Relaxed surfaces of SrAg6As2 (P4/mmm)

Miller indices refer to the conventional cell with roughly a = 4.3 Å, c = 9.9 Å. A slab's termination, or an adsorbate's site, needn't be the most stable one. Unless it was free, the lattice is the bulk crystal's, which may come from another functional.

A (001) slab (12 Ag, 4 As and 2 Sr atoms), relaxed in r2SCAN with the first 9 atoms held:
18
Lattice="6.0365 0 0 0 6.0365 0 0 0 25.297" pbc="T T F"
As 3.018 0 6.738
Sr 0 0 7.941
Sr 3.018 3.018 7.941
As 3.018 0 9.157
As 0 3.018 9.157
Ag 1.509 1.509 10.804
Ag 4.527 1.509 10.804
Ag 1.509 4.527 10.804
Ag 4.527 4.527 10.804
Ag 0 0 12.749
Ag 3.018 3.018 12.749
Ag 3.018 0 12.765
Ag 0 3.018 12.789
Ag 1.582 1.436 14.699
Ag 4.455 1.436 14.699
Ag 1.582 4.6 14.699
Ag 4.455 4.6 14.699
As 0 3.018 15.955

A (001) slab with CO2H added as an adsorbate (12 Ag, 4 As, 1 C, 1 H, 2 O and 2 Sr atoms), relaxed in r2SCAN with the first 9 atoms held:
22
Lattice="6.0365 0 0 0 6.0365 0 0 0 25.297" pbc="T T F"
As 0 3.018 6.845
Ag 1.581 1.438 8.105
Ag 4.456 1.438 8.105
Ag 1.581 4.599 8.105
Ag 4.456 4.599 8.105
Ag 0 0 10.045
Ag 3.018 0 10.045
Ag 0 3.018 10.045
Ag 3.018 3.018 10.045
Ag 1.481 1.537 12
Ag 4.529 1.524 11.992
Ag 1.494 4.526 11.992
Ag 4.538 4.517 11.962
As 0.007 3.011 13.715
As 2.934 0.084 13.75
Sr 3.081 3.173 14.723
Sr 5.882 5.974 14.723
As 2.513 0.505 16.29
O 4.52 4.534 16.465
C 3.745 5.309 17.078
O 3.758 5.297 18.421
H 4.419 4.636 18.687

A (001) slab with CO2H added as an adsorbate (12 Ag, 4 As, 1 C, 1 H, 2 O and 2 Sr atoms), relaxed in r2SCAN with the first 9 atoms held:
22
Lattice="6.0365 0 0 0 6.0365 0 0 0 25.297" pbc="T T F"
As 0 3.018 6.845
Ag 1.581 1.438 8.105
Ag 4.456 1.438 8.105
Ag 1.581 4.599 8.105
Ag 4.456 4.599 8.105
Ag 0 0 10.045
Ag 3.018 0 10.045
Ag 0 3.018 10.045
Ag 3.018 3.018 10.045
Ag 1.482 1.538 11.989
Ag 4.563 1.531 11.993
Ag 1.478 4.493 11.991
Ag 4.593 4.453 12.049
As 3.001 0.01 13.493
As 0.114 2.89 14.032
Sr 3.137 3.188 15.055
Sr 5.853 5.903 15.059
As 2.805 0.199 15.922
C 5.989 3.042 16.026
H 1.316 1.677 16.485
O 5.164 3.868 16.485
O 0.645 2.334 16.914

A (001) slab (12 Ag, 4 As and 2 Sr atoms), relaxed in r2SCAN with the first 9 atoms held:
18
Lattice="6.0365 0 0 0 6.0365 0 0 0 25.297" pbc="T T F"
As 0 3.018 6.845
Ag 1.581 1.438 8.105
Ag 4.456 1.438 8.105
Ag 1.581 4.599 8.105
Ag 4.456 4.599 8.105
Ag 0 0 10.045
Ag 3.018 0 10.045
Ag 0 3.018 10.045
Ag 3.018 3.018 10.045
Ag 1.453 1.566 12.02
Ag 4.583 1.566 12.02
Ag 1.454 4.473 12.02
Ag 4.583 4.473 12.02
As 3.018 0.002 13.448
As 0 3.02 13.853
Sr 0 0.002 14.851
Sr 3.018 3.02 14.851
As 3.018 0.002 15.892
